Relaxed structures: P-3m1 PtSe2(0001) on Im-3m Ta(100)

7 cells of PtSe2(0001) on 8 of Ta(100), with [1-100] along [001]; the film is strained by +2.0% and +0.9% in the plane and −2.0% along its normal. The learned potential PET-MAD placed the film on the substrate, for up to three pairs of terminations. DFT then relaxed up to 6 Å on each side of the interface, with the rest of the substrate held and the rest of the film rigid, and the same atoms of each slab alone.

The interface (21 Pt, 42 Se and 56 Ta atoms), relaxed in r2SCAN+rVV10:
119
Lattice="-6.588 0 0 -3.294 -13.1761 0 0 0 38.4" pbc="T T F"
Ta -6.594 -9.883 6.809
Ta -3.3 -9.883 6.809
Ta -6.594 -6.589 6.809
Ta -3.3 -6.589 6.809
Ta -6.594 -3.295 6.809
Ta -3.3 -3.295 6.809
Ta -3.3 -0.001 6.809
Ta -0.006 -0.001 6.809
Ta -8.239 -11.532 8.249
Ta -4.945 -11.532 8.249
Ta -8.239 -8.238 8.249
Ta -4.945 -8.238 8.249
Ta -4.945 -4.944 8.249
Ta -1.651 -4.944 8.249
Ta -4.945 -1.65 8.249
Ta -1.651 -1.65 8.249
Ta -6.59 -9.884 9.916
Ta -3.296 -9.884 9.916
Ta -6.59 -6.59 9.916
Ta -3.296 -6.59 9.916
Ta -6.59 -3.296 9.916
Ta -3.296 -3.296 9.916
Ta -3.296 -0.002 9.916
Ta -0.002 -0.002 9.916
Ta -8.235 -11.529 11.594
Ta -4.941 -11.529 11.594
Ta -8.235 -8.235 11.594
Ta -4.941 -8.235 11.594
Ta -4.941 -4.941 11.594
Ta -1.647 -4.941 11.594
Ta -4.941 -1.647 11.594
Ta -1.647 -1.647 11.594
Ta -6.606 -6.588 13.24
Ta -3.285 -6.587 13.241
Ta -6.6 -3.287 13.25
Ta -6.58 -13.172 13.28
Ta -6.599 -9.887 13.253
Ta -3.282 -9.888 13.257
Ta -3.281 -3.285 13.258
Ta -6.582 -0.002 13.279
Ta -8.221 -11.532 14.872
Ta -4.932 -11.536 14.909
Ta -8.235 -8.227 14.857
Ta -4.945 -8.228 14.862
Ta -4.944 -4.946 14.862
Ta -1.646 -4.946 14.857
Ta -4.933 -1.636 14.909
Ta -1.633 -1.641 14.873
Ta -6.501 -9.872 16.511
Ta -3.338 -9.857 16.474
Ta -6.509 -6.587 16.512
Ta -3.386 -6.587 16.529
Ta -6.503 -3.304 16.508
Ta -3.341 -3.317 16.473
Ta -6.547 -13.135 16.582
Ta -6.547 -0.038 16.581
Se -8.3 -11.52 17.734
Se -8.241 -8.23 17.733
Se -1.654 -4.943 17.732
Se -1.71 -1.653 17.735
Se -4.927 -10.014 18.519
Se -4.93 -3.151 18.517
Se -4.937 -6.583 18.654
Pt -6.199 -11.989 19.189
Pt -6.198 -1.175 19.193
Pt -5.606 -8.389 20.249
Pt -5.608 -4.777 20.248
Se -4.09 -12.584 20.432
Se -4.089 -0.583 20.429
Pt -8.822 -10.919 20.805
Pt -2.536 -6.585 20.768
Pt -2.233 -2.249 20.797
Se -3.26 -8.817 21.302
Se -3.262 -4.349 21.298
Se -6.649 -10.23 21.503
Se -6.794 -6.583 21.454
Se -6.653 -2.941 21.507
Se -7.869 -12.227 23.935
Se -4.575 -10.345 23.935
Se -7.869 -8.462 23.935
Se -4.575 -6.58 23.935
Se -1.281 -4.698 23.935
Se -4.575 -2.816 23.935
Se -1.281 -0.933 23.935
Pt -5.68 -12.226 25.21
Pt -8.974 -10.344 25.21
Pt -5.68 -8.461 25.21
Pt -2.386 -6.579 25.21
Pt -5.68 -4.697 25.21
Pt -2.386 -2.814 25.21
Pt -5.68 -0.932 25.21
Se -3.49 -12.226 26.483
Se -6.784 -10.344 26.483
Se -3.49 -8.462 26.483
Se -6.784 -6.579 26.483
Se -3.49 -4.697 26.483
Se -6.784 -2.815 26.483
Se -3.49 -0.932 26.483
Se -7.897 -12.232 29.155
Se -4.603 -10.35 29.155
Se -7.897 -8.468 29.155
Se -4.603 -6.585 29.155
Se -1.309 -4.703 29.155
Se -4.603 -2.821 29.155
Se -1.309 -0.939 29.155
Pt -5.706 -12.232 30.414
Pt -9 -10.35 30.414
Pt -5.706 -8.467 30.414
Pt -2.412 -6.585 30.414
Pt -5.706 -4.703 30.414
Pt -2.412 -2.821 30.414
Pt -5.706 -0.938 30.414
Se -3.517 -12.233 31.689
Se -6.811 -10.35 31.689
Se -3.517 -8.468 31.689
Se -6.811 -6.586 31.689
Se -3.517 -4.703 31.689
Se -6.811 -2.821 31.689
Se -3.517 -0.939 31.689

The strained slab of P-3m1 PtSe2(0001) alone (21 Pt and 42 Se atoms), relaxed in r2SCAN+rVV10:
63
Lattice="-6.588 0 0 -3.294 -13.1761 0 0 0 26.88" pbc="T T F"
Se -7.713 -12.219 6.961
Se -4.42 -10.336 6.961
Se -7.714 -8.454 6.96
Se -4.418 -6.572 6.96
Se -7.715 -4.689 6.961
Se -4.42 -2.807 6.961
Se -1.125 -0.925 6.961
Pt -5.524 -12.218 8.236
Pt -8.817 -10.336 8.237
Pt -5.524 -8.453 8.236
Pt -2.229 -6.572 8.237
Pt -5.524 -4.689 8.237
Pt -2.23 -2.806 8.237
Pt -5.523 -0.925 8.237
Se -3.334 -12.22 9.496
Se -6.628 -10.337 9.496
Se -3.334 -8.455 9.495
Se -6.628 -6.574 9.497
Se -3.335 -4.691 9.496
Se -6.628 -2.808 9.496
Se -3.334 -0.926 9.497
Se -7.745 -12.214 12.166
Se -4.451 -10.332 12.166
Se -7.745 -8.449 12.166
Se -4.451 -6.567 12.166
Se -7.745 -4.685 12.166
Se -4.451 -2.803 12.166
Se -1.157 -0.92 12.166
Pt -5.556 -12.213 13.44
Pt -8.85 -10.331 13.44
Pt -5.556 -8.448 13.44
Pt -2.262 -6.566 13.44
Pt -5.556 -4.684 13.44
Pt -2.262 -2.801 13.44
Pt -5.556 -0.919 13.44
Se -3.366 -12.213 14.713
Se -6.66 -10.331 14.713
Se -3.366 -8.449 14.713
Se -6.66 -6.566 14.713
Se -3.366 -4.684 14.713
Se -6.66 -2.802 14.713
Se -3.366 -0.919 14.713
Se -7.773 -12.219 17.385
Se -4.479 -10.337 17.385
Se -7.773 -8.455 17.385
Se -4.479 -6.572 17.385
Se -1.185 -4.69 17.385
Se -4.479 -2.808 17.385
Se -1.185 -0.926 17.385
Pt -5.582 -12.219 18.644
Pt -8.876 -10.337 18.644
Pt -5.582 -8.454 18.644
Pt -2.288 -6.572 18.644
Pt -5.582 -4.69 18.644
Pt -2.288 -2.808 18.644
Pt -5.582 -0.925 18.644
Se -3.393 -12.22 19.92
Se -6.687 -10.337 19.92
Se -3.393 -8.455 19.92
Se -6.687 -6.573 19.92
Se -3.393 -4.69 19.92
Se -6.687 -2.808 19.92
Se -3.393 -0.926 19.92
